Relaxed point defects in W2NCl9 (P21/c)

Each is one defect in a periodic cell, named by the atoms that it adds and removes. Nearby atoms may have rearranged, and its site needn't be the most stable one. Unless it was free, the lattice is the bulk crystal's, which may come from another functional.

One interstitial Li atom (Cl72LiN8W16, charge +1), loosely relaxed in r2SCAN+rVV10:
97
Lattice="-8.3727 0 8.3905 8.4784 0 8.3786 0 16.7468 0" pbc="T T T"
Cl 0.233 11.554 0.96
Cl 0.364 15.503 1.014
W 0.435 1.52 1.244
N 0.432 3.25 1.229
W 0.373 5.23 1.265
Cl 0.301 7.499 1.386
Cl -1.746 1.241 1.854
Cl -1.832 5.035 1.861
Cl 1.131 1.131 3.371
Cl 0.993 5.045 3.459
Cl 1.659 13.58 3.578
Cl 1.676 9.569 3.718
Cl -1.629 7.179 4.67
Cl -1.611 3.183 4.812
Cl -0.932 11.679 4.931
Cl -1.066 15.573 5.016
Cl -3.964 13.541 5.14
Cl -3.879 9.619 5.212
Cl 4.542 9.616 5.231
Cl 4.469 13.556 5.157
W -3.821 3.256 5.388
N -3.756 5.149 5.41
N 4.625 5.105 5.442
W -3.767 6.912 5.431
W 4.596 3.141 5.455
W 4.636 6.839 5.465
Cl 4.563 0.863 5.551
Cl -3.827 0.909 5.701
Cl -6.007 3.335 6.039
Cl 2.385 3.271 6.046
Cl -5.96 7.122 6.035
Cl 2.439 7.128 6.061
Cl 1.894 11.65 6.523
Cl 1.828 15.55 6.538
Cl -0.258 9.206 7.001
W -0.303 11.474 7.118
W -0.337 15.188 7.128
N -0.314 13.467 7.152
Cl -0.398 1.245 7.373
Cl -0.189 5.204 7.443
Cl 5.307 7.205 7.605
Cl -3.106 7.277 7.562
Cl 5.219 3.299 7.654
Cl -3.182 3.41 7.67
Cl -2.498 11.552 7.749
Cl 5.905 11.54 7.761
Cl -2.547 15.378 7.918
Cl 5.965 15.559 7.917
Li -3.13 1.042 8.024
Cl 2.51 1.242 8.836
Cl -5.743 1.248 8.865
Cl 2.602 5.141 9.027
Cl -5.799 5.214 9.025
Cl -5.134 13.387 9.145
Cl 3.296 13.455 9.117
Cl -5.223 9.525 9.201
Cl 3.213 9.545 9.158
Cl 0.298 11.534 9.324
Cl 0.311 15.499 9.415
W 0.412 1.538 9.65
N 0.391 3.262 9.619
W 0.404 5.259 9.651
Cl 0.406 7.521 9.767
Cl -1.84 1.237 10.245
Cl -1.795 5.133 10.248
Cl -2.359 9.605 10.742
Cl 6.076 9.618 10.728
Cl -2.304 13.411 10.748
Cl 6.114 13.489 10.722
Cl -4.446 15.86 11.197
Cl 3.941 15.909 11.233
W -4.556 9.882 11.348
W 3.877 9.92 11.292
N 3.88 11.647 11.328
W -4.51 13.578 11.34
W 3.91 13.625 11.314
N -4.557 11.615 11.38
Cl 3.993 7.105 11.545
Cl 4.045 3.096 11.599
Cl -4.385 3.211 11.638
Cl -4.455 7.101 11.577
Cl 1.029 1.177 11.79
Cl 1.028 5.038 11.841
Cl 1.71 13.571 11.936
Cl 1.753 9.588 12.087
Cl -1.597 7.134 13.086
Cl -1.574 3.187 13.215
Cl -0.89 11.693 13.33
Cl -0.974 15.565 13.38
Cl 1.938 11.657 14.922
Cl 1.909 15.484 14.895
Cl -0.217 9.227 15.4
W -0.266 11.503 15.522
W -0.284 15.207 15.516
N -0.295 13.479 15.557
Cl -0.142 1.272 15.739
Cl -0.133 5.171 15.829

One interstitial Li atom (Cl72LiN8W16, atomic moments summing to 1 μB), loosely relaxed in r2SCAN+rVV10:
97
Lattice="-8.3727 0 8.3905 8.4784 0 8.3786 0 16.7468 0" pbc="T T T"
Cl 0.234 11.552 0.96
Cl 0.349 15.488 1.02
N 0.438 3.251 1.233
W 0.435 1.522 1.251
W 0.374 5.232 1.266
Cl 0.294 7.507 1.385
Cl -1.744 1.24 1.857
Cl -1.827 5.04 1.862
Cl 1.127 1.131 3.381
Cl 0.993 5.055 3.462
Cl 1.657 13.57 3.581
Cl 1.68 9.566 3.721
Cl -1.63 7.204 4.65
Cl -1.599 3.201 4.827
Cl -0.934 11.663 4.931
Cl -1.057 15.565 5.017
Cl -3.962 13.549 5.143
Cl 4.543 9.619 5.232
Cl -3.88 9.66 5.199
Cl 4.467 13.547 5.161
W -3.821 3.267 5.395
N 4.626 5.104 5.446
N -3.776 5.164 5.379
W -3.772 6.918 5.424
W 4.595 3.14 5.457
W 4.637 6.838 5.472
Cl 4.556 0.857 5.553
Cl -3.833 0.874 5.682
Cl 2.384 3.271 6.046
Cl -5.97 7.166 6.033
Cl -6.013 3.338 6.06
Cl 2.442 7.131 6.066
Cl 1.894 11.642 6.528
Cl 1.836 15.54 6.536
Cl -0.27 9.203 7.012
W -0.308 11.466 7.122
W -0.333 15.183 7.129
N -0.312 13.461 7.152
Cl -0.382 1.23 7.372
Cl -0.188 5.217 7.449
Cl 5.307 7.203 7.612
Cl -3.094 7.282 7.576
Cl 5.216 3.294 7.656
Cl -3.178 3.383 7.704
Cl 5.903 11.55 7.758
Cl -2.505 11.556 7.75
Cl -2.539 15.374 7.919
Cl 5.958 15.551 7.91
Li -3.087 1.049 7.971
Cl 2.517 1.245 8.845
Cl -5.758 1.221 8.871
Cl 2.606 5.129 9.04
Cl -5.801 5.232 9.028
Cl 3.215 9.556 9.148
Cl -5.136 13.387 9.146
Cl 3.295 13.453 9.11
Cl -5.222 9.517 9.206
Cl 0.293 11.525 9.331
Cl 0.324 15.484 9.413
N 0.383 3.257 9.623
W 0.414 1.534 9.651
W 0.406 5.254 9.656
Cl 0.42 7.524 9.773
Cl -1.84 1.212 10.236
Cl -1.798 5.145 10.247
Cl -2.358 9.599 10.743
Cl 6.081 9.644 10.706
Cl 6.123 13.489 10.724
Cl -2.303 13.415 10.751
Cl -4.452 15.853 11.206
Cl 3.941 15.901 11.216
W -4.554 9.876 11.346
W 3.88 9.919 11.291
N 3.882 11.651 11.32
W -4.511 13.571 11.342
W 3.913 13.622 11.315
N -4.554 11.611 11.377
Cl 3.975 7.16 11.512
Cl 4.038 3.051 11.573
Cl -4.38 3.21 11.638
Cl -4.453 7.103 11.583
Cl 1.03 1.171 11.789
Cl 1.027 5.041 11.847
Cl 1.708 13.571 11.939
Cl 1.741 9.623 12.068
Cl -1.597 7.136 13.093
Cl -1.576 3.177 13.216
Cl -0.889 11.689 13.325
Cl -0.972 15.572 13.382
Cl 1.937 11.655 14.922
Cl 1.905 15.48 14.904
Cl -0.228 9.232 15.403
W -0.267 11.507 15.521
W -0.285 15.21 15.52
N -0.297 13.479 15.553
Cl -0.15 1.261 15.744
Cl -0.129 5.172 15.828
